Relaxed structures: Cmcm InPO4(011) on Cm AlGa3N4(010) [wurtzite (11-20)]

1 cell of InPO4(011) on 1 of AlGa3N4(010), with [100] along [001]; the film is strained by +2.7% and −1.7% in the plane and −0.7% along its normal. The learned potential PET-MAD placed the film on the substrate, for up to three pairs of terminations. DFT then relaxed up to 6 Å on each side of the interface, with the rest of the substrate held and the rest of the film rigid, and the same atoms of each slab alone.

The interface (12 Al, 36 Ga, 14 In, 48 N, 56 O and 14 P atoms), relaxed in r2SCAN+rVV10:
180
Lattice="5.4754 0 0 0.0009 10.2742 0 0 0 50.4" pbc="T T F"
N 0.877 0.645 6.99
N 0.904 5.853 7.032
N 2.712 8.364 7.046
N 2.756 3.216 7.098
Ga 2.538 5.029 7.239
Ga 2.558 10.172 7.242
Ga 1.083 2.449 7.254
Al 1.093 7.612 7.273
Ga 5.45 0.002 8.558
N 3.646 0.691 8.599
Al 3.665 2.589 8.591
N 5.436 3.203 8.609
Ga 5.462 5.155 8.559
N 3.65 5.781 8.6
Ga 3.67 7.72 8.57
N 0.036 8.324 8.623
Ga 2.737 0.014 10.216
N 0.9 0.633 10.179
Ga 0.919 2.582 10.216
N 2.783 3.173 10.197
Ga 2.731 5.136 10.21
N 0.909 5.814 10.184
Al 0.922 7.716 10.216
N 2.714 8.336 10.192
N 3.658 0.689 11.772
Al 3.653 2.587 11.772
N 5.441 3.205 11.772
Ga 0.01 5.158 11.772
N 3.652 5.774 11.772
Ga 3.652 7.718 11.772
N 0.042 8.312 11.772
Ga 0.001 10.273 11.772
Ga 2.747 0.021 13.353
N 0.914 0.637 13.353
Ga 0.914 2.581 13.353
N 2.779 3.175 13.353
Ga 2.738 5.136 13.353
N 0.921 5.827 13.353
Al 0.916 7.724 13.353
N 2.704 8.342 13.353
N 3.658 0.689 14.934
Al 3.653 2.587 14.934
N 5.441 3.205 14.934
Ga 0.01 5.158 14.934
N 3.652 5.774 14.934
Ga 3.652 7.718 14.934
N 0.042 8.312 14.934
Ga 0.001 10.273 14.934
Ga 2.747 0.021 16.515
N 0.914 0.637 16.515
Ga 0.914 2.581 16.515
N 2.779 3.175 16.515
Ga 2.738 5.136 16.515
N 0.921 5.827 16.515
Al 0.916 7.724 16.515
N 2.704 8.342 16.515
N 3.658 0.689 18.095
Al 3.653 2.587 18.095
N 5.441 3.205 18.095
Ga 0.01 5.158 18.095
N 3.652 5.774 18.095
Ga 3.652 7.718 18.095
N 0.042 8.312 18.095
Ga 0.001 10.273 18.095
Ga 0.922 2.58 19.635
Ga 2.742 0.021 19.693
N 0.906 0.633 19.681
N 2.771 3.179 19.655
Ga 2.756 5.14 19.701
N 0.942 5.833 19.664
Al 0.916 7.727 19.677
N 2.708 8.345 19.682
N 5.422 3.223 21.132
Al 3.644 2.609 21.237
Ga 0.041 5.164 21.231
N 0.021 8.304 21.241
Ga 5.439 10.246 21.231
N 3.622 0.689 21.324
N 3.677 5.776 21.313
Ga 3.633 7.724 21.28
Ga 0.871 2.563 22.708
N 0.856 0.639 22.834
N 2.685 3.193 22.76
N 0.995 5.869 22.826
Ga 2.783 5.139 22.93
Al 0.863 7.766 22.895
N 2.653 8.344 22.854
Ga 2.655 10.269 22.898
N 5.268 3.167 24.039
Ga 0.017 4.973 24.157
Ga 5.214 10.268 24.23
Al 3.618 2.613 24.272
N 5.339 8.463 24.305
Ga 3.646 7.692 24.399
N 3.819 5.811 24.547
N 3.487 0.747 24.602
O 3.011 3.527 25.722
O 2.296 7.934 25.726
O 0.754 4.704 25.973
O 1.136 2.059 26.141
P 1.604 3.481 26.438
In 2.583 0.496 26.562
In 4.06 5.284 26.667
P 2.04 7.794 27.232
O 0.732 7.11 27.629
O 3.265 6.952 27.805
O 2.074 9.218 27.804
O 1.965 3.847 27.867
O 3.641 1.479 28.146
O 4.734 9.553 28.259
O 4.715 4.299 28.352
O 0.699 1.289 28.463
P 4.839 0.687 28.844
In 4.829 7.73 29.234
In 2.117 2.49 29.427
P 4.762 4.506 29.864
O 4.599 0.827 30.335
O 4.745 5.962 30.282
O 0.566 3.823 30.438
O 3.488 3.818 30.487
O 3.313 8.534 30.772
O 0.728 8.583 30.764
O 1.975 6.437 30.888
O 1.977 1.196 30.999
P 2.009 7.879 31.361
In 2.007 4.657 31.924
In 4.747 9.794 31.923
P 2.009 1.437 32.488
O 2.008 8.114 32.858
O 2.01 2.88 32.962
O 0.717 0.761 33.064
O 3.299 0.759 33.066
O 0.563 5.584 33.346
O 3.458 5.586 33.343
O 4.748 3.463 33.453
O 4.75 8.507 33.554
P 4.746 4.908 33.923
In 4.744 1.685 34.486
In 2.009 6.823 34.486
P 4.747 8.74 35.05
O 4.745 5.143 35.42
O 4.748 10.183 35.524
O 0.562 8.062 35.628
O 3.455 8.064 35.626
O 0.72 2.615 35.906
O 3.3 2.613 35.909
O 2.01 0.492 36.016
O 2.011 5.536 36.117
P 2.008 1.937 36.486
In 4.746 3.852 37.048
In 2.007 8.989 37.049
P 2.009 5.769 37.613
O 2.007 2.172 37.982
O 2.009 7.21 38.09
O 0.71 5.101 38.21
O 3.307 5.1 38.213
O 0.553 9.882 38.425
O 3.466 9.884 38.421
O 4.748 2.529 38.636
O 4.745 7.755 38.63
P 4.746 9.214 39.033
In 2.008 0.798 39.544
In 4.745 6.019 39.739
P 4.747 2.75 40.126
O 4.742 9.503 40.511
O 0.554 2.053 40.696
O 3.462 2.054 40.692
O 4.746 4.168 40.663
O 2.009 9.908 41.207
O 0.694 6.851 41.268
O 3.326 6.851 41.275
O 2.01 4.745 41.467
In 2.01 2.852 42.038
P 2.007 6.239 41.963
In 4.744 8.345 42.237
P 2.005 10.001 42.739
O 2.01 1.24 43.219
O 3.27 9.342 43.288
O 0.734 9.353 43.288
O 2.002 6.433 43.418

The strained slab of Cmcm InPO4(011) alone (14 In, 56 O and 14 P atoms), relaxed in r2SCAN+rVV10:
84
Lattice="5.4754 0 0 0.0009 10.2742 0 0 0 32" pbc="T T F"
O 0.757 4.268 7.139
O 3.259 4.271 7.14
O 2.011 2.069 7.359
O 2.012 8.614 7.492
P 2.009 3.583 7.728
In 4.747 5.252 8.163
In 2.01 0.277 8.426
P 2.011 7.778 8.812
O 0.703 6.906 8.99
O 3.318 6.907 8.992
O 2.008 3.815 9.254
O 0.559 1.3 9.688
O 3.46 1.301 9.688
O 4.746 9.479 9.665
O 4.746 4.142 9.889
O 2.009 8.872 9.886
P 4.747 0.617 10.25
In 4.75 7.692 10.68
In 2.009 2.552 10.839
P 4.746 4.449 11.367
O 4.748 0.792 11.747
O 4.747 5.926 11.715
O 0.55 3.789 11.985
O 3.467 3.79 11.985
O 2.009 6.439 12.334
O 0.691 8.537 12.258
O 3.33 8.536 12.259
O 2.011 1.232 12.439
P 2.01 7.881 12.818
In 2.008 4.659 13.381
In 4.748 9.796 13.381
P 2.01 1.439 13.945
O 2.009 8.116 14.315
O 2.011 2.882 14.419
O 0.718 0.763 14.521
O 3.3 0.761 14.523
O 0.564 5.586 14.803
O 3.459 5.589 14.801
O 4.749 3.465 14.91
O 4.751 8.509 15.012
P 4.748 4.91 15.38
In 4.745 1.688 15.944
In 2.01 6.825 15.943
P 4.748 8.742 16.508
O 4.746 5.145 16.877
O 4.75 10.185 16.981
O 0.564 8.065 17.085
O 3.457 8.066 17.083
O 0.721 2.618 17.363
O 3.302 2.615 17.366
O 2.011 0.494 17.473
O 2.013 5.538 17.574
P 2.01 1.939 17.943
In 4.747 3.854 18.506
In 2.008 8.991 18.506
P 2.01 5.771 19.07
O 2.008 2.174 19.44
O 2.01 7.213 19.548
O 0.711 5.103 19.667
O 3.308 5.102 19.67
O 0.554 9.884 19.882
O 3.468 9.886 19.878
O 4.75 2.531 20.093
O 4.747 7.757 20.088
P 4.747 9.216 20.49
In 2.009 0.8 21.001
In 4.747 6.022 21.196
P 4.748 2.753 21.583
O 4.744 9.505 21.969
O 3.463 2.056 22.149
O 4.747 4.17 22.12
O 0.555 2.055 22.153
O 0.695 6.854 22.725
O 3.328 6.854 22.732
O 2.01 9.911 22.664
O 2.011 4.747 22.924
P 2.008 6.242 23.42
In 2.011 2.854 23.496
In 4.746 8.347 23.694
P 2.007 10.004 24.196
O 2.011 1.242 24.676
O 3.271 9.344 24.745
O 0.736 9.355 24.745
O 2.003 6.435 24.875
